Relaxed surfaces of NaMg6AlGe3O14FH (P-1)

Miller indices refer to the conventional cell with roughly a = 5.3 Å, b = 9.1 Å, c = 12.4 Å, alpha = 89.8°, beta = 82.0°, gamma = 90.1°. A slab's termination, or an adsorbate's site, needn't be the most stable one. Unless it was free, the lattice is the bulk crystal's, which may come from another functional.

A (-131) slab (10 Al, 10 F, 30 Ge, 10 H, 60 Mg, 10 Na and 140 O atoms), relaxed in r2SCAN with the first 96 atoms held:
270
Lattice="14.1562 0 0 6.4252 16.547 0 0 0 27.1428" pbc="T T F"
Mg 8.329 1.422 11.545
Mg 16.079 15.228 11.517
O 1.644 1.415 11.6
Ge 10.407 4.048 11.598
Mg 7.045 4.183 11.552
O 14.292 4.6 11.623
Ge 9.13 6.826 11.646
Mg 5.779 6.962 11.553
O 11.901 9.677 11.631
Mg 4.509 9.758 11.568
Al 6.517 12.369 11.619
Mg 17.392 12.469 11.563
O 10.455 12.829 11.612
Ge 19.403 15.121 11.563
H 7.082 9.279 11.903
F 10.047 0.569 12.139
O 8.89 3.357 12.074
O 7.602 6.103 12.058
O 6.248 8.848 12.101
O 5.013 11.649 12.102
O 17.894 14.429 12.119
O 5.356 0.047 12.51
O 2.714 5.538 12.537
F 15.714 8.326 12.472
O 14.292 11.013 12.493
O 13.016 13.793 12.509
O 4.002 2.792 12.554
H 10.947 16.163 12.709
Ge 2.474 2.069 12.965
O 11.469 4.295 12.988
Ge 15.353 4.847 13.014
O 9.961 7.48 13.011
Ge 12.783 10.32 13.049
O 7.575 12.613 13
Mg 14.794 12.973 13.048
Al 11.513 13.073 12.993
Mg 13.521 15.684 13.043
O 6.128 15.765 12.981
Mg 5.826 1.933 13.059
Mg 4.56 4.712 13.059
Mg 3.276 7.473 13.066
Mg 16.107 10.213 13.094
O 8.843 10.091 13.348
O 12.767 1.806 13.385
Na 8.36 14.798 13.488
O 7.739 1.165 13.58
O 6.455 3.904 13.563
O 5.158 6.659 13.564
O 3.881 9.421 13.579
O 16.739 12.195 13.564
O 15.461 14.957 13.578
Na 12.26 6.818 13.655
O 1.427 3.263 13.758
O 11.776 11.525 13.795
Mg 4.512 11.403 14.048
Ge 12.997 0.222 14.129
Mg 9.634 0.357 14.084
Mg 8.368 3.136 14.084
Mg 7.099 5.932 14.099
Al 9.106 8.543 14.15
Mg 5.826 8.643 14.094
O 13.045 9.003 14.143
Ge 7.836 11.296 14.094
O 10.659 14.136 14.131
Mg 17.343 14.143 14.076
O 2.725 0.774 14.154
Ge 11.72 3 14.177
O 14.491 5.851 14.162
H 9.672 5.453 14.434
O 10.192 2.277 14.589
O 8.838 5.022 14.633
O 7.603 7.823 14.634
O 17.905 16.078 14.605
O 6.327 10.603 14.65
F 19.062 13.29 14.67
F 4.147 4.5 15.004
O 16.882 7.187 15.024
O 15.606 9.967 15.04
O 14.371 12.768 15.041
O 5.304 1.712 15.069
O 13.017 15.513 15.085
H 13.537 12.337 15.24
O 14.058 0.469 15.52
Ge 3.787 1.021 15.545
O 12.55 3.654 15.543
O 10.164 8.787 15.531
Al 14.102 9.247 15.524
O 8.718 11.939 15.512
Ge 11.489 14.79 15.497
Mg 7.149 0.886 15.59
Mg 5.866 3.647 15.598
Mg 4.541 6.388 15.626
Ge 15.373 6.495 15.58
Mg 17.383 9.147 15.58
Mg 16.11 11.858 15.575
Mg 14.841 14.654 15.59
H 14.19 7.626 6.388
O 14.779 7.908 7.084
F 10.893 16.144 7.208
O 2.956 2.212 7.28
O 15.812 5.027 7.32
O 11.871 13.24 7.395
O 13.114 10.483 7.498
Ge 11.625 9.55 7.6
O 10.116 3.758 7.913
O 8.769 6.947 7.88
Mg 4.677 1.332 8.045
Ge 1.557 1.648 8.028
Mg 3.366 4.189 7.969
Al 14.438 4.351 7.981
Mg 16.222 6.91 7.971
Mg 14.903 9.617 8.027
O 6.255 12.052 8.001
Mg 13.662 12.371 8.036
Mg 12.346 15.191 8.036
O 14.315 2.625 8.063
O 18.97 14.999 8.091
Ge 10.595 12.473 8.176
O 11.422 1.182 8.345
O 10.399 10.798 8.336
O 7.546 9.484 8.352
O 5.195 3.329 8.524
Na 10.566 5.838 8.483
Na 6.797 14.133 8.548
O 14.144 14.329 8.544
O 6.511 0.567 8.604
O 3.913 6.075 8.573
O 16.775 8.822 8.622
O 15.438 11.56 8.554
Ge 10.398 2.44 8.927
O 1.469 0.259 8.992
O 13.344 5.152 9.026
Ge 7.884 7.882 8.972
O 11.731 8.435 9.026
O 9.448 13.432 9.04
Al 18.089 16.149 9.035
Mg 7.07 2.499 9.075
Mg 5.755 5.275 9.076
Mg 4.483 8.032 9.112
Ge 6.53 10.746 9.056
Mg 17.347 10.766 9.081
H 18.54 13.081 9.069
Mg 16.044 13.573 9.088
Mg 14.777 16.297 9.109
O 8.864 1.705 9.523
O 6.317 7.161 9.473
O 4.995 9.934 9.504
O 17.774 12.671 9.501
O 16.53 15.468 9.526
F 7.448 4.379 9.593
O 3.997 1.087 9.949
O 2.699 3.83 9.905
F 13.061 12.164 9.927
O 15.572 6.612 9.994
O 14.291 9.344 10.004
O 11.694 14.853 9.958
H 1.969 3.435 10.391
Ge 14.042 5.913 10.438
Ge 12.739 8.693 10.438
Mg 5.793 0.258 10.544
Al 2.502 0.367 10.456
Mg 4.522 2.98 10.519
O 11.242 3.016 10.477
Mg 3.241 5.775 10.536
O 8.822 8.143 10.519
O 7.353 11.258 10.541
Ge 10.197 14.151 10.536
O 19.084 16.449 10.51
Mg 16.133 8.544 10.553
Mg 14.835 11.281 10.557
Mg 13.522 14.039 10.584
O 10.193 5.636 10.878
O 6.312 13.948 10.876
Na 13.27 2.015 11.026
O 6.436 2.239 11.066
O 5.133 4.967 11.057
O 3.867 7.708 11.067
Na 9.526 10.481 11.111
O 16.716 10.494 11.065
O 15.429 13.247 11.058
O 14.14 16.024 11.063
O 12.963 7.082 11.177
O 9.134 15.345 11.192
O 11.486 6.271 15.951
Na 11.093 11.135 16.032
O 7.656 14.534 15.966
O 9.061 0.102 16.085
O 7.758 2.83 16.077
Na 15.08 3.054 16.117
O 6.479 5.592 16.08
O 5.19 8.369 16.085
O 18.06 11.122 16.078
O 16.753 13.908 16.076
O 14.307 7.668 16.267
O 10.426 15.98 16.264
Mg 9.672 2.089 16.624
Mg 8.401 4.811 16.599
O 15.692 5.167 16.633
Ge 10.422 7.465 16.607
Mg 7.097 7.577 16.559
Mg 5.784 10.335 16.586
O 13.266 10.358 16.602
Mg 18.643 13.072 16.589
O 11.797 13.473 16.623
Mg 17.378 15.841 16.607
O 2.952 2.053 16.666
Al 11.692 4.702 16.687
Ge 7.88 12.923 16.705
Ge 6.577 15.703 16.705
H 12.225 1.634 16.752
O 6.328 12.272 17.139
O 19.204 15.004 17.149
O 11.495 1.24 17.238
O 10.197 3.982 17.194
O 8.926 6.763 17.185
F 7.558 9.452 17.215
F 6.746 0.69 17.549
O 5.33 3.364 17.62
O 4.089 6.148 17.617
O 17.001 8.945 17.642
O 15.625 11.682 17.639
O 14.302 14.455 17.669
Mg 5.842 5.319 18.034
Mg 16.136 13.584 18.031
Mg 7.124 2.57 18.068
Al 2.53 5.467 18.108
Mg 4.576 8.043 18.055
O 11.171 8.184 18.103
H 16.235 8.535 18.074
Ge 14.09 10.87 18.087
Mg 17.428 10.85 18.062
O 8.888 13.181 18.116
Mg 14.864 16.341 18.066
O 7.276 16.464 18.117
Ge 3.796 2.629 18.216
O 12.725 4.81 18.151
Ge 12.736 13.734 18.171
O 7.683 4.502 18.539
O 18 12.794 18.521
O 8.999 1.74 18.619
O 6.475 7.287 18.599
Na 13.822 7.483 18.595
O 5.182 10.056 18.588
O 16.706 15.541 18.57
Na 10.054 15.778 18.66
O 2.772 3.887 18.798
O 10.22 10.818 18.807
O 13.074 12.133 18.791
Ge 10.024 9.143 18.967
O 14.036 2.444 19.079
Ge 12.637 3.421 19.115
Mg 9.517 3.737 19.097
Mg 8.273 6.425 19.107
O 15.805 6.617 19.052
Mg 6.958 9.245 19.107
O 14.364 9.564 19.142
Mg 5.717 11.999 19.116
Al 13.912 0.718 19.162
Mg 10.828 0.88 19.174
O 4.078 1.311 19.23
Mg 18.554 14.706 19.172
O 11.85 14.669 19.263
Ge 8.994 12.066 19.543
O 7.505 11.133 19.644
O 8.748 8.376 19.748
O 12.538 0.042 19.823
O 11.238 2.857 19.863
F 9.727 5.472 19.935
O 5.841 13.708 20.059
H 6.429 13.99 20.755

A (1-30) slab (8 Al, 8 F, 24 Ge, 8 H, 48 Mg, 8 Na and 112 O atoms), relaxed in r2SCAN with the first 84 atoms held:
216
Lattice="12.4431 0 0 -2.0985 18.1429 0 0 0 25.9237" pbc="T T F"
O 1.519 2.544 10.842
Mg 3.915 12.013 10.843
Mg 3.567 14.988 10.837
Mg 5.019 2.935 10.865
Mg 4.673 5.96 10.873
Mg 4.279 8.979 10.893
O 0.514 11.585 10.889
Mg 3.243 18.041 10.859
O 0.846 8.783 11.246
O 0.209 14.407 11.237
O 1.218 5.334 11.26
O -0.218 17.905 11.256
O 6.43 1.554 11.64
O 6.071 4.578 11.64
O 5.38 10.644 11.641
O 5.73 7.602 11.656
O 5.038 13.668 11.658
O 4.68 16.691 11.658
O 11.328 0.341 12.042
O 9.892 12.911 12.038
O 10.901 3.839 12.061
O 10.263 9.463 12.051
Mg 7.866 0.204 12.438
O 10.596 6.66 12.409
Mg 6.831 9.267 12.405
Mg 6.436 12.285 12.424
Mg 6.09 15.31 12.432
Mg 7.543 3.258 12.46
Mg 7.194 6.233 12.454
O 9.59 15.701 12.455
F 4.175 2.82 12.674
O 3.676 5.819 12.663
O 3.341 8.859 12.683
H 2.106 11.759 12.7
O 3.054 11.907 12.698
O 2.631 14.938 12.727
O 2.281 17.951 12.71
Al 1.624 8.644 12.815
Ge 0.905 14.73 12.784
Ge 0.562 17.768 12.835
Ge 1.947 5.63 12.867
Na -0.878 11.271 12.864
Na 0.26 2.464 13.059
Al 10.202 5.091 13.109
Ge 9.878 8.105 13.057
Ge 9.165 14.11 13.089
Ge 8.823 17.148 13.14
O 8.771 1.829 13.226
H 9.72 1.976 13.224
O 8.484 4.877 13.241
O 7.446 13.927 13.213
O 7.096 16.94 13.196
O 8.15 7.917 13.261
F 7.65 10.915 13.25
Mg 5.389 1.45 13.5
Mg 4.995 4.468 13.519
O 1.23 7.075 13.515
Mg 4.631 7.503 13.47
Mg 4.283 10.478 13.463
Mg 3.959 13.531 13.485
O 0.137 16.177 13.469
Mg 3.637 16.568 13.492
O 1.933 0.824 13.886
O 1.562 4.273 13.872
O 0.925 9.897 13.863
O 0.498 13.395 13.882
O 6.787 0.068 14.266
O 6.446 3.091 14.283
O 6.095 6.134 14.267
O 5.754 9.157 14.284
O 5.395 12.181 14.284
O 5.047 15.187 14.266
O 10.979 4.953 14.678
O 10.608 8.401 14.664
O 9.945 13.974 14.668
O 9.518 17.472 14.687
O 11.312 2.15 15.035
Mg 7.547 4.757 15.031
Mg 7.91 1.723 15.08
Mg 7.152 7.775 15.05
Mg 6.806 10.8 15.058
O 10.306 11.191 15.081
Mg 6.484 13.837 15.065
Mg 6.16 16.891 15.087
H 3.683 2.814 6.455
O 4.306 2.888 7.174
Ge 1.403 8.961 7.292
F 3.192 11.919 7.276
O 2.623 14.868 7.311
O 2.237 17.933 7.343
O 3.507 5.904 7.398
O 3.141 8.894 7.482
O -0.031 16.094 7.563
Al 0.627 17.696 7.722
O 0.83 7.235 7.768
Ge 1.023 14.776 7.819
Ge 1.909 5.928 7.921
Mg 5.128 1.436 8.232
Mg 3.452 16.59 8.224
Mg 4.785 4.423 8.271
Mg 4.456 7.519 8.277
Mg 4.039 10.517 8.307
Na -1.26 11.826 8.28
Mg 3.762 13.456 8.303
O 1.748 0.64 8.586
O 1.25 4.507 8.63
O 0.589 9.948 8.559
O 0.324 13.426 8.564
O 5.731 6.088 9.039
O 6.478 0.033 9.095
O 6.113 3.056 9.124
O 5.393 9.119 9.061
O 5.106 12.133 9.118
O 4.752 15.176 9.058
O 9.743 13.745 9.223
O 9.052 17.369 9.346
O 10.563 4.97 9.451
O 10.071 8.186 9.455
O 10.938 2.088 9.827
O 9.85 11.075 9.83
Mg 7.493 1.696 9.9
Mg 7.161 4.694 9.864
Mg 6.813 7.756 9.875
Mg 6.445 10.748 9.901
Mg 6.094 13.769 9.876
O 2.245 16.381 9.935
Mg 5.766 16.826 9.869
O 3.666 4.309 10.043
F 3.417 7.296 9.973
O 2.972 10.355 10.042
O 2.654 13.394 10.014
O 4.023 1.306 10.073
Na 10.327 15.726 10.055
Ge 2.288 1.096 10.17
Ge 1.945 4.132 10.241
Ge 1.235 10.118 10.228
Al 0.946 13.151 10.248
H 8.983 6.46 10.306
Na -0.763 6.826 10.309
H 1.362 16.245 10.301
Ge 10.6 0.449 10.367
Ge 10.252 3.61 10.438
Al 9.489 9.481 10.442
Ge 9.214 12.614 10.361
O 8.484 3.32 10.543
O 8.048 6.345 10.536
O 8.824 0.3 10.57
O 7.732 9.387 10.579
O 7.45 12.443 10.574
F 6.954 15.401 10.617
O 4.376 1.292 15.35
O 4.094 4.349 15.344
F 2.773 16.478 15.307
O 3.777 7.391 15.387
O 3.341 10.416 15.381
O 3.001 13.435 15.354
Al 2.337 4.254 15.482
Ge 1.573 10.126 15.486
Ge 2.611 1.121 15.563
Na 0.145 6.909 15.615
H 2.843 7.275 15.617
Ge 1.226 13.286 15.556
H 8.365 15.633 15.623
Al 10.879 0.584 15.675
Ge 10.591 3.617 15.695
Ge 9.881 9.603 15.683
Ge 9.537 12.64 15.754
O 9.172 0.342 15.91
O 8.853 3.381 15.882
O 8.16 9.426 15.881
O 7.803 12.429 15.851
Na -0.6 16.153 15.868
Mg 5.38 2.987 16.022
Mg 5.012 5.98 16.049
F 8.408 6.439 15.951
Mg 4.333 12.039 16.024
O 7.482 15.498 15.988
Mg 3.633 18.109 16.048
O 1.975 2.661 16.094
Mg 4.665 9.042 16.06
O 0.887 11.647 16.097
Mg 3.961 15.053 16.054
O 1.755 5.549 16.469
O 1.263 8.765 16.472
O 0.675 14.509 16.578
O -0.016 18.133 16.701
O 6.719 1.602 16.805
O 5.712 10.679 16.8
O 5.348 13.702 16.829
O 6.433 4.616 16.863
O 6.094 7.648 16.885
O 4.975 16.702 16.866
O 10.575 9.228 17.294
O 10.078 13.095 17.338
O 11.502 0.31 17.36
O 11.237 3.787 17.365
Mg 8.064 0.279 17.621
Na 0.643 1.91 17.644
Mg 7.786 3.218 17.616
Mg 7.369 6.216 17.647
Mg 7.04 9.313 17.653
Mg 6.697 12.3 17.691
Mg 6.275 15.288 17.7
Ge 9.917 7.807 18.002
Ge 8.704 17.103 18.104
O 10.995 6.501 18.156
Al 9.1 14.182 18.202
O 8.684 4.841 18.442
O 9.758 15.784 18.36
O 8.319 7.832 18.526
F 8.633 1.816 18.647
Ge 10.423 4.774 18.632
O 7.49 13.946 18.581
O 7.104 17.01 18.613
O 7.519 10.847 18.75
H 8.143 10.922 19.469

A (1-30) slab (8 Al, 8 F, 24 Ge, 8 H, 48 Mg, 8 Na and 112 O atoms), relaxed in r2SCAN with the first 84 atoms held:
216
Lattice="12.4431 0 0 -2.0985 18.1429 0 0 0 25.9237" pbc="T T F"
O 1.519 2.544 10.842
Mg 3.915 12.013 10.843
Mg 3.567 14.988 10.837
Mg 5.019 2.935 10.865
Mg 4.673 5.96 10.873
Mg 4.279 8.979 10.893
O 0.514 11.585 10.889
Mg 3.243 18.041 10.859
O 0.846 8.783 11.246
O 0.209 14.407 11.237
O 1.218 5.334 11.26
O -0.218 17.905 11.256
O 6.43 1.554 11.64
O 6.071 4.578 11.64
O 5.38 10.644 11.641
O 5.73 7.602 11.656
O 5.038 13.668 11.658
O 4.68 16.691 11.658
O 11.328 0.341 12.042
O 9.892 12.911 12.038
O 10.901 3.839 12.061
O 10.263 9.463 12.051
Mg 7.866 0.204 12.438
O 10.596 6.66 12.409
Mg 6.831 9.267 12.405
Mg 6.436 12.285 12.424
Mg 6.09 15.31 12.432
Mg 7.543 3.258 12.46
Mg 7.194 6.233 12.454
O 9.59 15.701 12.455
F 4.175 2.82 12.674
O 3.676 5.819 12.663
O 3.341 8.859 12.683
H 2.106 11.759 12.7
O 3.054 11.907 12.698
O 2.631 14.938 12.727
O 2.281 17.951 12.71
Al 1.624 8.644 12.815
Ge 0.905 14.73 12.784
Ge 0.562 17.768 12.835
Ge 1.947 5.63 12.867
Na -0.878 11.271 12.864
Na 0.26 2.464 13.059
Al 10.202 5.091 13.109
Ge 9.878 8.105 13.057
Ge 9.165 14.11 13.089
Ge 8.823 17.148 13.14
O 8.771 1.829 13.226
H 9.72 1.976 13.224
O 8.484 4.877 13.241
O 7.446 13.927 13.213
O 7.096 16.94 13.196
O 8.15 7.917 13.261
F 7.65 10.915 13.25
Mg 5.389 1.45 13.5
Mg 4.995 4.468 13.519
O 1.23 7.075 13.515
Mg 4.631 7.503 13.47
Mg 4.283 10.478 13.463
Mg 3.959 13.531 13.485
O 0.137 16.177 13.469
Mg 3.637 16.568 13.492
O 1.933 0.824 13.886
O 1.562 4.273 13.872
O 0.925 9.897 13.863
O 0.498 13.395 13.882
O 6.787 0.068 14.266
O 6.446 3.091 14.283
O 6.095 6.134 14.267
O 5.754 9.157 14.284
O 5.395 12.181 14.284
O 5.047 15.187 14.266
O 10.979 4.953 14.678
O 10.608 8.401 14.664
O 9.945 13.974 14.668
O 9.518 17.472 14.687
O 11.312 2.15 15.035
Mg 7.547 4.757 15.031
Mg 7.91 1.723 15.08
Mg 7.152 7.775 15.05
Mg 6.806 10.8 15.058
O 10.306 11.191 15.081
Mg 6.484 13.837 15.065
Mg 6.16 16.891 15.087
H 3.682 2.815 6.455
O 4.306 2.888 7.173
Ge 1.4 8.966 7.274
F 3.19 11.92 7.277
O 2.619 14.866 7.312
O 2.235 17.932 7.344
O 3.504 5.904 7.4
O 3.14 8.894 7.484
O -0.033 16.092 7.563
Al 0.626 17.694 7.723
O 0.829 7.238 7.775
Ge 1.017 14.769 7.815
Ge 1.906 5.933 7.923
Mg 5.127 1.436 8.232
Mg 3.449 16.589 8.225
Mg 4.782 4.424 8.27
Mg 4.451 7.522 8.277
Mg 4.035 10.515 8.307
Na -1.211 11.758 8.293
Mg 3.76 13.456 8.303
O 1.746 0.637 8.587
O 1.252 4.507 8.629
O 0.599 9.958 8.556
O 0.32 13.421 8.564
O 5.73 6.088 9.039
O 6.477 0.033 9.094
O 6.113 3.057 9.124
O 5.392 9.119 9.062
O 5.105 12.134 9.118
O 4.751 15.176 9.057
O 9.74 13.755 9.226
O 9.05 17.365 9.348
O 10.581 4.965 9.455
O 10.073 8.183 9.475
O 10.94 2.085 9.828
O 9.849 11.077 9.831
Mg 7.491 1.696 9.898
Mg 7.158 4.696 9.863
Mg 6.809 7.756 9.875
Mg 6.443 10.75 9.9
Mg 6.094 13.769 9.875
O 2.247 16.383 9.938
Mg 5.763 16.825 9.869
O 3.666 4.309 10.044
F 3.418 7.296 9.976
O 2.975 10.355 10.045
O 2.653 13.394 10.015
O 4.023 1.307 10.073
Na 10.334 15.727 10.062
Ge 2.288 1.096 10.17
Ge 1.945 4.133 10.24
Ge 1.237 10.117 10.227
Al 0.946 13.151 10.248
H 8.98 6.479 10.309
Na -0.754 6.826 10.314
H 1.364 16.242 10.301
Ge 10.599 0.448 10.369
Ge 10.255 3.605 10.438
Al 9.484 9.486 10.446
Ge 9.215 12.618 10.358
O 8.487 3.322 10.538
O 8.046 6.345 10.535
O 8.824 0.3 10.569
O 7.729 9.388 10.578
O 7.45 12.443 10.573
F 6.952 15.402 10.617
O 4.097 4.348 15.345
F 2.775 16.477 15.307
O 4.376 1.292 15.351
O 3.779 7.39 15.389
O 3.339 10.414 15.386
O 3.002 13.436 15.355
Al 2.342 4.249 15.478
Ge 1.571 10.13 15.486
Ge 2.611 1.117 15.566
Na 0.137 6.909 15.61
H 2.846 7.257 15.615
Ge 1.227 13.288 15.554
H 8.363 15.636 15.622
Al 10.879 0.584 15.675
Ge 10.588 3.618 15.697
Ge 9.881 9.603 15.684
Ge 9.537 12.64 15.754
O 9.173 0.341 15.909
O 8.851 3.38 15.878
F 8.408 6.439 15.948
O 8.159 9.427 15.879
O 7.803 12.429 15.851
Na -0.607 16.151 15.862
Mg 5.383 2.986 16.024
Mg 5.017 5.98 16.048
Mg 4.334 12.039 16.025
O 7.48 15.496 15.985
Mg 3.633 18.109 16.048
O 1.977 2.659 16.093
Mg 4.667 9.04 16.06
O 0.885 11.651 16.095
Mg 3.964 15.053 16.055
O 1.752 5.552 16.449
O 1.244 8.77 16.469
O 0.677 14.513 16.575
O -0.013 18.123 16.697
O 6.72 1.602 16.806
O 5.712 10.679 16.8
O 5.348 13.702 16.829
O 6.433 4.616 16.862
O 6.096 7.647 16.884
O 4.976 16.702 16.867
O 10.574 9.228 17.294
O 10.079 13.099 17.337
O 11.506 0.314 17.359
O 11.227 3.778 17.368
Mg 8.065 0.28 17.62
Na 0.593 1.977 17.63
Mg 7.79 3.22 17.617
Mg 7.374 6.214 17.647
Mg 7.043 9.311 17.653
Mg 6.699 12.3 17.692
Mg 6.278 15.289 17.699
Ge 9.92 7.803 18.001
O 10.996 6.497 18.149
Ge 8.71 17.109 18.109
Al 9.101 14.185 18.201
O 8.686 4.841 18.44
O 9.76 15.787 18.361
O 8.321 7.831 18.524
F 8.635 1.815 18.647
O 7.492 13.947 18.58
O 7.108 17.012 18.611
Ge 10.425 4.769 18.65
O 7.519 10.847 18.75
H 8.144 10.921 19.468

A (1-11) slab (6 Al, 6 F, 18 Ge, 6 H, 36 Mg, 6 Na and 84 O atoms), relaxed in r2SCAN:
162
Lattice="10.548 0 0 -1.8516 12.7018 0 0 0 28.5726" pbc="T T F"
O 3.517 1.053 7.466
O 8.742 1.084 7.489
Al 10.218 1.922 7.706
O -0.3 3.59 7.725
O 5.053 3.545 7.754
Ge 4.938 1.884 7.918
O 0.852 0.828 8.281
Mg 3.322 4.621 8.305
Mg 8.631 4.57 8.295
O 6.126 0.771 8.451
O 7.021 5.648 8.55
O 1.741 5.685 8.56
F 9.046 7.581 8.641
O 3.813 7.774 8.687
Mg 5.488 6.845 8.84
Mg 0.211 6.865 8.834
H 4.024 8.716 8.777
Ge 2.402 1.292 8.881
Ge 7.768 1.326 8.895
O 2.528 3.02 9.188
O 7.718 3.021 9.284
Mg 0.791 4.182 9.517
O 0.229 10.227 9.472
Mg 6.11 4.247 9.62
O 5.364 10.207 9.566
O 4.387 5.312 9.833
O 9.644 5.302 9.896
Na -1.645 11.348 9.873
Na 3.445 11.395 10.004
O 3.109 0.391 10.15
Mg 8.009 6.623 10.073
Mg 2.745 6.712 10.082
O 8.404 0.372 10.21
O 0.923 7.593 10.488
O 6.271 7.583 10.473
H -0.034 1.77 10.722
O -0.103 2.73 10.687
F 5.179 2.807 10.662
Ge 6.051 9.327 10.83
Ge 0.866 9.365 10.762
Mg 3.411 3.766 11.095
Mg 8.731 3.771 11.098
O 7.757 9.807 11.248
O 2.486 9.784 11.284
O 1.702 4.893 11.36
O 6.994 4.886 11.382
Mg 0.043 6.12 11.653
Mg 5.264 6.169 11.69
O 0.884 0.028 11.845
Al 2.555 0.626 11.813
Ge 7.798 0.602 11.864
O 3.517 7.148 11.891
O 8.825 7.177 11.886
O 4.325 12.661 11.863
O 2.579 2.317 12.201
O 7.829 2.296 12.243
Al 3.5 8.838 12.346
Ge 8.793 8.875 12.312
O -0.139 9.534 12.289
O 5.177 9.404 12.367
Mg 0.858 3.361 12.494
Mg 6.086 3.4 12.542
O 4.361 4.527 12.804
O 9.62 4.536 12.817
O 1.705 12.403 12.905
O 6.978 12.37 12.927
Mg 2.64 5.749 13.069
Mg 7.884 5.735 13.102
Ge 5.159 0.219 13.316
Ge 10.475 0.241 13.279
F 0.855 6.632 13.388
O 6.154 6.709 13.41
H 6.076 7.66 13.54
O -0.112 1.928 13.714
O 5.229 1.933 13.686
Mg 3.438 2.96 13.944
Mg 8.719 3.019 14.002
O 2.873 9.035 13.984
O 8.164 9.053 13.969
Na 0.974 10.46 14.216
O 1.707 4.152 14.289
O 6.994 4.154 14.283
Na 5.875 10.548 14.357
Mg -0.018 5.287 14.571
Mg 5.263 5.346 14.628
O -1.315 11.955 14.603
O 3.976 11.973 14.589
O 3.472 6.373 14.887
O 8.813 6.378 14.858
H 2.625 0.646 15.033
O 2.547 1.597 15.162
F 7.845 1.675 15.185
Ge 3.541 8.087 15.256
Ge 8.773 8.065 15.294
Mg 0.817 2.571 15.471
Mg 6.06 2.557 15.504
O -0.129 8.638 15.645
O 5.145 8.605 15.667
O 4.339 3.779 15.769
O 9.629 3.77 15.756
Mg 2.615 4.907 16.031
Mg 7.843 4.945 16.078
O 1.672 11.604 16.206
Al 3.349 12.17 16.226
O 0.872 6.01 16.33
O 6.988 11.474 16.283
Ge 8.604 12.132 16.261
O 6.122 5.989 16.372
O -0.124 1.129 16.687
O 5.184 1.158 16.682
Ge 0.903 7.704 16.709
O 2.524 8.347 16.709
O 7.817 8.278 16.727
Al 6.146 7.68 16.759
Mg 3.437 2.137 16.883
Mg 8.657 2.186 16.92
O 1.707 3.42 17.191
O 6.999 3.413 17.212
O -0.908 11.2 17.325
O 4.363 11.224 17.288
Mg -0.031 4.535 17.474
Mg 5.29 4.54 17.477
Ge 0.798 11.681 17.742
Ge 5.983 11.643 17.811
F 3.522 5.499 17.911
O 8.803 5.576 17.886
H 8.735 6.536 17.851
O 2.43 0.723 18.099
O 7.777 0.714 18.085
O 0.296 7.934 18.363
O 5.591 7.915 18.423
Mg 5.956 1.594 18.49
Mg 0.692 1.683 18.5
Na 3.404 9.613 18.568
O 4.314 2.994 18.739
O 9.605 3.004 18.676
Na 8.494 9.66 18.7
Mg 2.591 4.059 18.952
O 1.485 10.801 19.007
Mg 7.909 4.124 19.055
O 6.62 10.781 19.101
O 0.982 5.285 19.289
O 6.172 5.286 19.385
Mg 8.49 1.441 19.738
Mg 3.213 1.461 19.732
Ge 0.932 6.98 19.677
Ge 6.298 7.014 19.691
H 2.825 12.292 19.796
O 4.888 0.532 19.885
F 10.203 0.725 19.931
O 6.96 2.621 20.013
O 1.679 2.658 20.023
O 2.575 7.535 20.122
Mg 0.069 3.736 20.278
Mg 5.379 3.685 20.268
O 7.849 7.478 20.291
Ge 3.763 6.422 20.654
O 9 4.716 20.848
O 3.647 4.761 20.818
Al 9.031 6.384 20.866
O -0.041 7.222 21.084
O 5.184 7.253 21.106
